Computed properties of NbTeS4 (C2/m)

This crystal was derived from TeS2 (C2; itself a constructed crystal) by replacing 50% of the Te by Nb in an ordered pattern.

Structure relaxed by r2SCAN+D3(BJ) in our DFT code. Relaxed separately: the hybrid HSE06+D3(BJ) (our DFT code) and rVV10 (our DFT code).

Computing times, on virtual CPUs of a shared Intel Xeon server
Method | k-points | One run
r2SCAN+D3(BJ) (our DFT code) | 10×10×10 | 2.3 min on 4 CPUs
rVV10 (our DFT code) | 10×10×10 | 3.5 min on 4 CPUs
r2SCAN+rVV10 (VASP) | 10×10×10 | not given
TASK (VASP) | 10×10×10 | not given
HSE06+D3(BJ) (our DFT code) | 10×10×10 | 2.7 min on 16 CPUs
PBEsol+DMFT (w2dynamics) | 10×6×10 | not given
One run is the wall time to compute the 6-atom cell from scratch, at fixed geometry with those k-points, plus any analysis of its bands, orbitals and charges, which differs between methods. DMFT's k-points and times are for primitive cells, which can have fewer atoms, and one run covers its bands and all the iterations of its loop.

An atom moved by 0.8 Å as the cell relaxed, so its bonds may not be those that it was built with. The cell's proportions changed by 29% as it relaxed. The formation energy's elemental references include the S8 molecule. HSE06+D3(BJ) (our DFT code): In tests on layered crystals, this functional made a layer's own lattice about 1% too small, and put the layers about 3% too close. HSE06+D3(BJ) tends to make a metal's bands too wide and its moments too large, so a GGA is often nearer to measurement. The density of states is a broadened average over interpolated bands, and can be 20% or more from the value at the Fermi level itself.

The crystal is monoclinic (C2/m). Its primitive cell in POSCAR format:
NbTeS4
1.0
0 -3.5433 0
-5.5974 1.7717 3.2387
-5.7933 -1.7717 -3.3893
S Nb Te
4 1 1
Direct
0.2463 0.9677 0.2766
0.214 0.44 0.8135
0.5875 0.56 0.1865
0.5552 0.0323 0.7234
0.9007 0 0
0.9007 0.5 0.5

Property | r2SCAN+D3(BJ) | HSE06+D3(BJ) | rVV10
Formation energy (eV/atom) | −0.564 | −0.528 | −0.530
Volume per atom (Å³) | 22.28 | 20.67 | 22.98
Density of states within 0.4 eV of E_F (states/eV per atom) | 0.49 | 0.40 | 0.53

It has no band gap in r2SCAN+D3(BJ), and the states at the Fermi level are mainly Nb d. It has none in HSE06+D3(BJ) either. Dynamical mean-field theory (PBEsol+DMFT in w2dynamics; U = 3 eV and J = 0.48 eV on Nb d; a static U of 3 eV on S p and 2 eV on Te p) describes the paramagnet at 600 K. Such results depend on U and J, and some true Mott insulators stay metals. The paramagnet is a Fermi liquid. It has a mass enhancement of 1.3 and no large unscreened d moment.

At 0 K, r2SCAN+D3(BJ) finds no imaginary vibration at the zone centre.